Relaxed structures from a DFT study of Cd on B's site at the intrinsic stacking fault on (111) in BN (F-43m)

They can include metastable forms and reference structures, such as a clean host or a free molecule. Learned potentials proposed many of the starting structures, and made any amorphous part.

A guest at one site (B131CdN132, charge -1), relaxed in r2SCAN:
264
Lattice="7.6573 -4.4209 0 0 8.8419 0 0 0 22.9619" pbc="T T T"
N 3.83 -2.211 1.549
N 6.382 -2.211 1.549
N 0.001 -0.001 1.549
N 2.553 0 1.549
N 5.106 -0.001 1.549
N 1.277 2.21 1.549
N 3.829 2.21 1.549
N 6.382 2.21 1.549
N 0.001 4.42 1.549
N 2.553 4.421 1.549
N 5.105 4.42 1.549
N 1.277 6.631 1.549
B 5.106 -2.948 2.068
B 1.277 -0.737 2.069
B 3.829 -0.737 2.069
B 6.382 -0.737 2.068
B 0.001 1.473 2.069
B 2.553 1.473 2.069
B 5.105 1.473 2.069
B 1.277 3.684 2.069
B 3.829 3.684 2.069
B 6.382 3.684 2.068
B 0.001 5.894 2.068
B 2.553 5.894 2.068
N 5.106 -2.948 3.623
N 1.277 -0.737 3.624
N 3.829 -0.737 3.624
N 6.382 -0.737 3.623
N 0.001 1.473 3.624
N 2.553 1.473 3.625
N 5.105 1.473 3.624
N 1.277 3.683 3.624
N 3.829 3.683 3.624
N 6.382 3.684 3.623
N 0.001 5.894 3.623
N 2.553 5.894 3.623
B 6.382 -3.684 4.145
B 2.553 -1.474 4.146
B 5.105 -1.474 4.145
B 1.277 0.737 4.148
B 3.829 0.737 4.148
B 6.381 0.737 4.145
B 0.001 2.947 4.146
B 2.553 2.946 4.148
B 5.105 2.947 4.146
B 1.277 5.157 4.145
B 3.829 5.157 4.145
B 0.001 7.368 4.145
N 6.383 -3.684 5.696
N 2.553 -1.474 5.699
N 5.105 -1.474 5.696
N 1.277 0.737 5.701
N 3.829 0.737 5.701
N 6.381 0.737 5.696
N 0.001 2.947 5.699
N 2.553 2.946 5.701
N 5.106 2.947 5.699
N 1.277 5.156 5.696
N 3.83 5.156 5.696
N 0.002 7.368 5.696
B 6.38 -2.209 6.22
B 0.001 0 6.223
B 2.553 0.001 6.228
B 5.106 0 6.223
B 7.656 0 6.22
B 1.278 2.209 6.228
B 3.829 2.209 6.228
B 6.384 2.212 6.22
B 2.553 4.42 6.223
B 5.108 4.421 6.22
B 1.278 6.629 6.22
B 3.829 6.629 6.22
N 6.377 -2.208 7.768
N 2.553 -0.003 7.779
N 5.107 -0.001 7.772
N 7.653 0.002 7.768
N 1.275 2.211 7.779
N 3.831 2.211 7.779
N 6.386 2.213 7.768
N 2.553 4.422 7.772
N 5.111 4.423 7.768
N 1.277 6.625 7.768
N 3.829 6.625 7.768
N 0 8.841 7.772
B 5.106 -2.948 8.295
B 7.65 -2.943 8.295
B 3.83 -0.747 8.295
B 6.38 -0.736 8.3
B 2.553 1.473 8.326
B 5.114 1.478 8.295
B 1.269 3.689 8.295
B 3.837 3.689 8.295
B 6.384 3.685 8.3
B 0.001 5.894 8.295
B 2.553 5.891 8.3
B 1.277 8.095 8.295
N 5.106 -2.948 9.848
N 7.633 -2.943 9.832
N 3.837 -0.762 9.832
N 5.131 1.478 9.832
N 1.26 3.703 9.832
N 3.846 3.703 9.832
N 0.001 5.894 9.848
N 1.269 8.08 9.832
N 6.383 -0.738 9.857
N 2.553 1.473 9.881
N 6.381 3.683 9.857
N 2.553 5.895 9.857
B 2.553 -1.471 10.381
B 5.117 -1.488 10.388
B 1.209 0.697 10.369
B 3.898 0.697 10.369
B 6.4 0.734 10.388
B 0.003 2.945 10.381
B 5.103 2.945 10.381
B 7.647 2.933 10.388
B 2.553 3.026 10.369
B 1.27 5.174 10.388
B 3.836 5.174 10.388
B 6.364 5.155 10.388
N 0.969 0.558 11.833
N 4.138 0.558 11.833
N 2.553 3.303 11.833
N 2.553 -1.455 11.955
N 5.152 -1.525 11.971
N 6.45 0.722 11.971
N 0.017 2.937 11.955
N 5.089 2.937 11.955
N 7.612 2.896 11.971
N 6.314 5.143 11.971
N 1.256 5.223 11.971
N 3.851 5.223 11.971
B 7.6 -2.993 12.47
B 5.106 -2.948 12.502
B 3.898 -0.765 12.47
B 6.409 -0.753 12.491
B 5.164 1.427 12.47
Cd 2.553 1.473 12.539
B 6.355 3.668 12.491
B 1.287 3.757 12.47
B 3.819 3.757 12.47
B 0.001 5.894 12.502
B 2.553 5.925 12.491
B 1.208 8.077 12.47
N 5.106 -2.948 14.094
N 1.27 -0.732 14.088
N 3.837 -0.732 14.088
N 6.389 -0.741 14.082
N 0.002 1.464 14.088
N 5.105 1.464 14.088
N 1.285 3.687 14.088
N 3.821 3.687 14.088
N 6.375 3.68 14.082
N 0.001 5.894 14.094
N 2.553 5.903 14.082
N 2.553 1.473 14.472
B 2.553 -1.466 14.596
B 5.108 -1.473 14.608
B 6.382 0.733 14.608
B 0.008 2.943 14.596
B 5.099 2.943 14.596
B 7.655 2.948 14.608
B 1.28 5.159 14.608
B 3.827 5.159 14.608
B 6.382 5.154 14.608
B 1.272 0.734 14.696
B 3.834 0.734 14.696
B 2.553 2.952 14.696
N 2.553 -1.47 16.182
N 5.112 -1.475 16.187
N 6.386 0.732 16.187
N 0.004 2.945 16.182
N 5.102 2.945 16.182
N 7.652 2.946 16.187
N 1.279 5.163 16.187
N 3.828 5.163 16.187
N 6.378 5.153 16.187
N 1.244 0.717 16.253
N 3.863 0.717 16.253
N 2.553 2.986 16.253
B 3.831 -2.207 16.697
B 6.384 -2.214 16.697
B 2.553 -0.006 16.728
B 5.12 -0.009 16.728
B 1.272 2.213 16.728
B 3.835 2.213 16.728
B 6.38 2.207 16.697
B 0.005 4.42 16.697
B 2.553 4.437 16.728
B 5.102 4.42 16.697
B 7.644 4.412 16.728
B 1.275 6.634 16.697
N 3.83 -2.208 18.272
N 6.384 -2.213 18.272
N 2.553 -0.004 18.289
N 5.117 -0.007 18.29
N 1.274 2.212 18.289
N 3.833 2.212 18.289
N 6.38 2.208 18.272
N 0.004 4.42 18.272
N 2.553 4.434 18.29
N 5.103 4.42 18.272
N 7.647 4.414 18.29
N 1.276 6.634 18.272
B 5.106 -2.948 18.785
B 7.654 -2.95 18.796
B 3.833 -0.739 18.796
B 6.387 -0.74 18.794
B 2.553 1.473 18.797
B 5.109 1.471 18.796
B 1.277 3.688 18.796
B 3.829 3.688 18.796
B 6.377 3.681 18.794
B 0.001 5.894 18.785
B 2.553 5.9 18.794
B 1.273 8.103 18.796
N 5.106 -2.948 20.354
N 3.831 -0.738 20.36
N 6.386 -0.739 20.359
N -0.001 1.472 20.36
N 2.553 1.473 20.36
N 5.107 1.472 20.36
N 1.277 3.686 20.36
N 3.83 3.686 20.36
N 6.378 3.682 20.359
N 0.001 5.894 20.354
N 2.553 5.899 20.359
N 1.276 8.104 20.36
B 2.553 -1.473 20.875
B 5.107 -1.475 20.872
B 1.276 0.736 20.874
B 3.831 0.736 20.874
B 6.384 0.736 20.872
B 0.002 2.946 20.875
B 2.553 2.948 20.874
B 5.105 2.946 20.875
B 1.277 5.159 20.872
B 3.83 5.159 20.872
B 6.38 5.156 20.872
B -0.001 7.367 20.872
N 6.381 -3.685 22.434
N 2.553 -1.473 22.436
N 5.107 -1.475 22.434
N 1.277 0.736 22.435
N 3.83 0.736 22.435
N 6.383 0.736 22.434
N 0.002 2.947 22.436
N 2.553 2.947 22.435
N 5.105 2.947 22.436
N 1.277 5.158 22.434
N 3.83 5.158 22.434
N 0 7.367 22.434
B 3.83 -2.21 22.952
B 6.382 -2.211 22.952
B 0 -0.001 22.952
B 2.553 0 22.953
B 5.106 -0.001 22.952
B 1.277 2.21 22.953
B 3.829 2.21 22.953
B 6.382 2.21 22.952
B 0.001 4.421 22.952
B 2.553 4.421 22.952
B 5.105 4.421 22.952
B 1.277 6.631 22.952

A guest at one site (B131CdN132, charge -1), relaxed in r2SCAN:
264
Lattice="7.6573 -4.4209 0 0 8.8419 0 0 0 22.9619" pbc="T T T"
N 3.829 -2.21 1.539
N 6.382 -2.211 1.54
N 0.001 0 1.539
N 2.552 0 1.539
N 5.105 0 1.539
N 1.277 2.21 1.539
N 3.829 2.21 1.54
N 6.382 2.21 1.539
N 0.001 4.421 1.539
N 2.553 4.421 1.539
N 5.106 4.421 1.539
N 1.277 6.632 1.54
B 5.105 -2.947 2.062
B 1.277 -0.736 2.062
B 3.828 -0.736 2.06
B 6.382 -0.737 2.062
B 0.001 1.473 2.062
B 2.553 1.473 2.062
B 5.106 1.474 2.062
B 1.277 3.683 2.06
B 3.829 3.684 2.062
B 6.383 3.685 2.06
B 0 5.894 2.062
B 2.553 5.894 2.062
N 5.105 -2.947 3.614
N 1.277 -0.736 3.616
N 3.827 -0.735 3.61
N 6.381 -0.736 3.614
N 0.001 1.473 3.616
N 2.552 1.473 3.616
N 5.106 1.474 3.614
N 1.277 3.681 3.61
N 3.83 3.685 3.614
N 6.384 3.686 3.61
N 0.001 5.894 3.614
N 2.553 5.894 3.614
B 6.383 -3.684 4.139
B 2.553 -1.473 4.139
B 5.1 -1.47 4.134
B 1.277 0.737 4.144
B 3.829 0.737 4.139
B 6.382 0.737 4.14
B 0.001 2.946 4.139
B 2.553 2.947 4.139
B 5.111 2.951 4.134
B 1.277 5.151 4.134
B 3.829 5.158 4.14
B 0.001 7.369 4.139
N 6.381 -3.681 5.688
N 5.093 -1.467 5.679
N 7.655 -1.475 5.688
N 1.277 0.737 5.698
N 3.83 0.74 5.688
N 6.382 0.737 5.693
N 2.556 2.946 5.688
N 5.118 2.954 5.679
N 1.277 5.144 5.679
N 3.829 5.158 5.693
N 0.003 7.366 5.688
N 2.551 7.366 5.688
B 6.363 -2.199 6.199
B 0.001 0 6.226
B 2.553 0 6.226
B 5.1 0.005 6.216
B 7.656 -0.008 6.216
B 1.277 2.21 6.226
B 3.848 2.221 6.199
B 6.389 2.213 6.216
B 2.555 4.413 6.216
B 5.111 4.426 6.216
B 1.277 6.609 6.199
B 3.822 6.634 6.216
N 6.34 -2.186 7.722
N 3.871 2.234 7.722
N 1.277 6.583 7.722
N 2.557 -0.002 7.779
N 5.098 0.011 7.771
N 7.652 -0.012 7.771
N 1.277 2.215 7.779
N 6.395 2.211 7.771
N 2.559 4.409 7.771
N 5.113 4.432 7.771
N 7.654 4.419 7.779
N 3.816 6.632 7.771
B 5.086 -2.934 8.294
B 7.597 -2.912 8.28
B 3.82 -0.731 8.305
B 6.36 -0.726 8.294
B 2.614 1.509 8.28
B 5.125 1.487 8.294
B 1.277 3.673 8.305
B 3.851 3.695 8.294
B 6.391 3.69 8.305
B 0.002 5.871 8.294
B 2.551 5.871 8.294
B 1.277 8.034 8.28
N 7.362 -2.777 9.744
N 2.849 1.644 9.744
N 1.277 7.764 9.744
N 3.814 -0.728 9.863
N 6.333 -0.691 9.867
N 7.643 1.409 9.867
N 5.169 1.493 9.867
N 1.277 3.667 9.863
N 3.877 3.73 9.867
N 6.397 3.693 9.863
N 2.568 5.83 9.867
N 5.042 5.914 9.867
B 6.324 -3.637 10.37
B 5.077 -1.457 10.391
B 7.589 -1.447 10.37
Cd 1.277 0.737 10.43
B 6.382 0.737 10.39
B 3.887 0.784 10.37
B 2.622 2.974 10.37
B 5.134 2.963 10.391
B 1.277 5.125 10.391
B 3.829 5.158 10.39
B 0.012 7.295 10.37
B 2.541 7.295 10.37
N 6.382 -3.676 11.988
N 5.099 -1.47 11.982
N 7.651 -1.478 11.988
N 3.829 0.745 11.988
N 6.382 0.737 11.986
N 2.56 2.943 11.988
N 5.112 2.951 11.982
N 1.277 5.151 11.982
N 3.829 5.158 11.986
N 0.008 7.365 11.988
N 2.546 7.365 11.988
N 1.277 0.737 12.362
B 5.105 -2.946 12.51
B 3.823 -0.733 12.502
B 6.38 -0.736 12.51
B 5.106 1.475 12.51
B 1.277 3.677 12.502
B 3.831 3.684 12.51
B 6.388 3.688 12.502
B 0.001 5.893 12.51
B 2.553 5.893 12.51
B 7.653 -2.945 12.598
B 2.558 1.476 12.598
B 1.277 8.1 12.598
N 5.099 -2.944 14.1
N 3.824 -0.734 14.101
N 6.376 -0.733 14.1
N 5.112 1.477 14.1
N 1.277 3.678 14.101
N 3.835 3.688 14.1
N 6.387 3.687 14.101
N 0 5.888 14.1
N 2.553 5.888 14.1
N 7.625 -2.928 14.169
N 2.586 1.492 14.169
N 1.277 8.067 14.169
B 5.1 -1.471 14.615
B 7.649 -1.467 14.638
B 3.84 0.741 14.638
B 6.382 0.737 14.615
B 7.656 2.936 14.638
B 2.562 2.954 14.638
B 5.111 2.95 14.615
B 1.277 5.152 14.615
B 3.829 5.158 14.615
B 6.371 5.162 14.638
B 2.554 7.357 14.638
B 1.277 0.737 14.652
N 5.106 -1.474 16.189
N 1.277 0.737 16.209
N 3.837 0.734 16.202
N 6.382 0.737 16.19
N 5.105 2.947 16.189
N 7.651 2.942 16.202
N -0.001 2.956 16.202
N 2.554 2.956 16.202
N 1.277 5.158 16.189
N 3.829 5.158 16.19
N 6.374 5.155 16.202
N 2.56 7.363 16.202
B 3.832 -2.212 16.708
B 6.38 -2.209 16.709
B 2.557 -0.002 16.713
B 5.109 -0.002 16.708
B 1.277 2.215 16.713
B 3.831 2.212 16.708
B 6.379 2.209 16.708
B 0 4.424 16.708
B 2.553 4.424 16.708
B 5.102 4.419 16.708
B 7.654 4.419 16.713
B 1.277 6.629 16.708
N 3.832 -2.212 18.274
N 6.381 -2.21 18.274
N 2.555 -0.001 18.276
N 5.108 -0.001 18.274
N 1.277 2.212 18.276
N 3.83 2.211 18.274
N 6.379 2.209 18.274
N 0.001 4.424 18.274
N 2.553 4.424 18.274
N 5.103 4.42 18.274
N 7.656 4.42 18.276
N 1.277 6.631 18.274
B 5.106 -2.948 18.789
B 1.277 -0.737 18.789
B 3.831 -0.738 18.789
B 6.382 -0.736 18.789
B 0 1.474 18.789
B 2.554 1.474 18.789
B 5.105 1.473 18.789
B 1.277 3.686 18.789
B 3.829 3.684 18.789
B 6.38 3.683 18.789
B 0 5.895 18.789
B 2.554 5.895 18.789
N 5.106 -2.948 20.351
N 1.277 -0.737 20.351
N 3.83 -0.737 20.351
N 6.382 -0.737 20.351
N 0 1.474 20.351
N 2.553 1.474 20.351
N 5.105 1.473 20.351
N 1.277 3.685 20.351
N 3.829 3.684 20.351
N 6.381 3.684 20.351
N 0 5.895 20.351
N 2.553 5.895 20.351
B 6.382 -3.684 20.868
B 2.553 -1.474 20.868
B 5.106 -1.474 20.868
B 1.277 0.737 20.868
B 3.829 0.737 20.868
B 6.382 0.737 20.868
B 0.001 2.947 20.868
B 2.553 2.947 20.868
B 5.105 2.947 20.868
B 1.277 5.158 20.868
B 3.829 5.158 20.868
B 0 7.368 20.868
N 6.382 -3.684 22.427
N 2.553 -1.474 22.427
N 5.106 -1.474 22.427
N 1.277 0.737 22.426
N 3.829 0.737 22.427
N 6.382 0.737 22.427
N 0.001 2.947 22.427
N 2.553 2.947 22.427
N 5.105 2.947 22.427
N 1.277 5.158 22.427
N 3.829 5.158 22.427
N 0.001 7.368 22.427
B 3.829 -2.211 22.946
B 6.382 -2.211 22.947
B 0.001 0 22.946
B 2.553 0 22.946
B 5.106 0 22.946
B 1.277 2.21 22.946
B 3.829 2.21 22.947
B 6.382 2.21 22.946
B 0.001 4.421 22.946
B 2.553 4.421 22.946
B 5.105 4.421 22.946
B 1.277 6.632 22.947

A guest at one site (B131CdN132, charge -1), relaxed in r2SCAN:
264
Lattice="7.6573 -4.4209 0 0 8.8419 0 0 0 22.9619" pbc="T T T"
N 3.83 -2.212 1.557
N 6.382 -2.212 1.558
N 0 -0.001 1.557
N 2.553 -0.001 1.557
N 5.106 -0.001 1.557
N 1.277 2.21 1.557
N 3.828 2.209 1.558
N 6.381 2.209 1.557
N 0 4.421 1.557
N 2.553 4.421 1.557
N 5.105 4.42 1.557
N 1.277 6.631 1.558
B 5.106 -2.948 2.074
B 1.277 -0.737 2.075
B 3.83 -0.738 2.074
B 6.382 -0.738 2.074
B 0.001 1.473 2.075
B 2.553 1.473 2.075
B 5.105 1.473 2.074
B 1.277 3.684 2.074
B 3.829 3.683 2.074
B 6.381 3.683 2.074
B 0 5.894 2.074
B 2.553 5.894 2.074
N 5.106 -2.948 3.633
N 1.277 -0.737 3.633
N 3.829 -0.738 3.633
N 6.382 -0.738 3.633
N 0.001 1.473 3.633
N 2.553 1.473 3.633
N 5.105 1.473 3.633
N 1.277 3.684 3.633
N 3.829 3.683 3.633
N 6.381 3.683 3.633
N 0 5.894 3.633
N 2.553 5.894 3.633
B 6.382 -3.685 4.153
B 2.553 -1.474 4.153
B 5.106 -1.475 4.152
B 1.277 0.736 4.153
B 3.829 0.736 4.153
B 6.382 0.736 4.152
B 0.001 2.946 4.153
B 2.553 2.946 4.153
B 5.105 2.946 4.152
B 1.277 5.157 4.152
B 3.829 5.157 4.152
B 0.001 7.368 4.153
N 6.382 -3.685 5.708
N 2.553 -1.474 5.708
N 5.106 -1.474 5.707
N 1.277 0.736 5.709
N 3.829 0.736 5.708
N 6.382 0.736 5.706
N 0.001 2.946 5.708
N 2.553 2.946 5.708
N 5.105 2.946 5.707
N 1.277 5.157 5.707
N 3.829 5.157 5.706
N 0.001 7.368 5.708
B 3.829 -2.211 6.229
B 6.382 -2.211 6.23
B 0.001 0 6.231
B 2.553 0 6.231
B 5.105 0 6.229
B 1.277 2.209 6.231
B 3.829 2.21 6.23
B 6.382 2.21 6.229
B 0 4.42 6.229
B 2.553 4.42 6.229
B 5.105 4.42 6.229
B 1.277 6.631 6.23
N 6.382 -2.211 7.783
N 0.001 -0.001 7.784
N 2.553 -0.001 7.784
N 5.105 0 7.78
N 1.277 2.21 7.784
N 3.829 2.21 7.783
N 6.382 2.209 7.78
N 0 4.42 7.78
N 2.554 4.42 7.78
N 5.105 4.421 7.78
N 1.277 6.631 7.783
N 3.829 6.63 7.78
B 5.104 -2.947 8.304
B 1.277 -0.736 8.312
B 3.83 -0.738 8.304
B 6.38 -0.737 8.304
B 0.001 1.472 8.312
B 2.552 1.472 8.312
B 5.107 1.474 8.304
B 1.277 3.684 8.304
B 3.831 3.684 8.304
B 6.381 3.683 8.304
B 0.001 5.892 8.304
B 2.553 5.892 8.304
N 7.656 -2.947 9.862
N 3.833 -0.74 9.85
N 6.379 -0.735 9.853
N 2.555 1.474 9.862
N 5.109 1.474 9.853
N 1.277 3.688 9.85
N 3.832 3.686 9.853
N 6.378 3.681 9.85
N 0 5.89 9.853
N 2.553 5.89 9.853
N 5.102 5.895 9.853
N 1.277 8.102 9.862
B 5.106 -1.475 10.388
B 7.656 -1.465 10.382
B 1.277 0.736 10.412
B 3.838 0.733 10.382
B 6.382 0.736 10.385
B 5.105 2.946 10.388
B 7.651 2.941 10.382
B 2.554 2.956 10.382
B 1.277 5.158 10.388
B 3.829 5.157 10.385
B 6.373 5.154 10.382
B 2.56 7.362 10.382
N 7.65 -1.449 11.93
N 3.855 0.73 11.93
N 6.382 0.736 11.949
N 7.64 2.927 11.93
N 2.561 2.972 11.93
N 3.829 5.157 11.949
N 6.356 5.151 11.93
N 2.571 7.348 11.93
N 5.105 -1.474 11.957
N 1.277 0.736 11.978
N 5.106 2.947 11.957
N 1.277 5.156 11.957
B 7.588 -2.908 12.47
B 3.827 -0.736 12.483
B 6.371 -0.723 12.492
B 2.623 1.513 12.47
B 5.123 1.475 12.492
B 7.651 1.456 12.492
B 1.277 3.681 12.483
B 3.84 3.698 12.492
B 6.384 3.685 12.483
B 2.56 5.877 12.492
B 5.087 5.896 12.492
B 1.277 8.024 12.47
N 7.348 -2.769 13.932
N 2.863 1.652 13.932
N 1.277 7.746 13.932
N 3.813 -0.728 14.056
N 6.336 -0.686 14.074
N 7.636 1.408 14.074
N 5.172 1.487 14.074
N 1.277 3.665 14.056
N 3.875 3.735 14.074
N 6.397 3.693 14.056
N 2.575 5.829 14.074
N 5.038 5.908 14.074
B 6.323 -3.644 14.568
B 5.079 -1.459 14.591
B 7.593 -1.444 14.568
Cd 1.277 0.736 14.626
B 6.382 0.736 14.601
B 3.888 0.777 14.568
B 2.617 2.977 14.568
B 5.132 2.962 14.591
B 1.277 5.127 14.591
B 3.829 5.157 14.601
B 0.007 7.297 14.568
B 2.547 7.297 14.568
N 6.382 -3.676 16.174
N 5.095 -1.469 16.169
N 7.65 -1.479 16.174
N 3.829 0.745 16.174
N 6.382 0.736 16.18
N 2.561 2.942 16.174
N 5.115 2.952 16.169
N 1.277 5.146 16.169
N 3.829 5.157 16.18
N 0.008 7.363 16.174
N 2.545 7.363 16.174
N 1.277 0.736 16.56
B 6.379 -2.209 16.688
B 5.101 0.003 16.691
B 3.832 2.212 16.688
B 6.387 2.212 16.691
B -0.001 4.414 16.691
B 2.554 4.414 16.691
B 5.11 4.424 16.691
B 1.277 6.627 16.688
B 3.823 6.633 16.691
B 2.555 -0.002 16.775
B 1.277 2.212 16.775
B 7.656 4.419 16.775
N 3.832 -2.212 18.272
N 6.38 -2.21 18.27
N 2.587 -0.02 18.335
N 5.108 -0.003 18.272
N 1.277 2.249 18.335
N 3.83 2.21 18.27
N 6.379 2.209 18.272
N 0.001 4.424 18.272
N 2.552 4.424 18.272
N 5.103 4.418 18.272
N 7.624 4.401 18.335
N 1.277 6.629 18.27
B 7.652 -2.944 18.811
B 3.843 -0.745 18.812
B 6.383 -0.737 18.783
B 2.559 1.477 18.811
B 5.105 1.471 18.783
B 7.656 1.474 18.783
B 1.277 3.699 18.812
B 3.827 3.684 18.783
B 6.368 3.676 18.812
B 2.555 5.895 18.783
B 5.105 5.892 18.783
B 1.277 8.097 18.811
N 7.654 -2.946 20.372
N 3.84 -0.744 20.374
N 6.383 -0.737 20.358
N 2.557 1.475 20.372
N 5.104 1.471 20.358
N 1.277 3.696 20.374
N 3.827 3.683 20.358
N 6.37 3.677 20.374
N -0.001 5.896 20.358
N 2.554 5.896 20.358
N 5.106 5.892 20.358
N 1.277 8.1 20.372
B 2.557 -1.477 20.879
B 5.11 -1.477 20.878
B 1.277 0.736 20.88
B 3.833 0.734 20.879
B 6.382 0.736 20.87
B 5.1 2.944 20.878
B 7.654 2.944 20.879
B 0 2.951 20.879
B 2.553 2.951 20.879
B 1.277 5.163 20.878
B 3.829 5.157 20.87
B 6.378 5.155 20.879
N 2.554 -1.475 22.443
N 5.109 -1.476 22.443
N 1.277 0.736 22.443
N 3.831 0.735 22.443
N 6.382 0.736 22.439
N 0 2.948 22.443
N 2.553 2.948 22.443
N 5.102 2.944 22.443
N 7.656 2.946 22.443
N 1.277 5.161 22.443
N 3.829 5.157 22.439
N 6.38 5.156 22.443
B 3.831 -2.212 22.957
B 6.382 -2.212 22.959
B 2.554 -0.001 22.957
B 5.107 -0.002 22.957
B 1.277 2.211 22.957
B 3.828 2.209 22.959
B 6.38 2.209 22.957
B 0 4.422 22.957
B 2.553 4.422 22.957
B 5.104 4.419 22.957
B 1.277 6.631 22.959
B 0 8.841 22.957
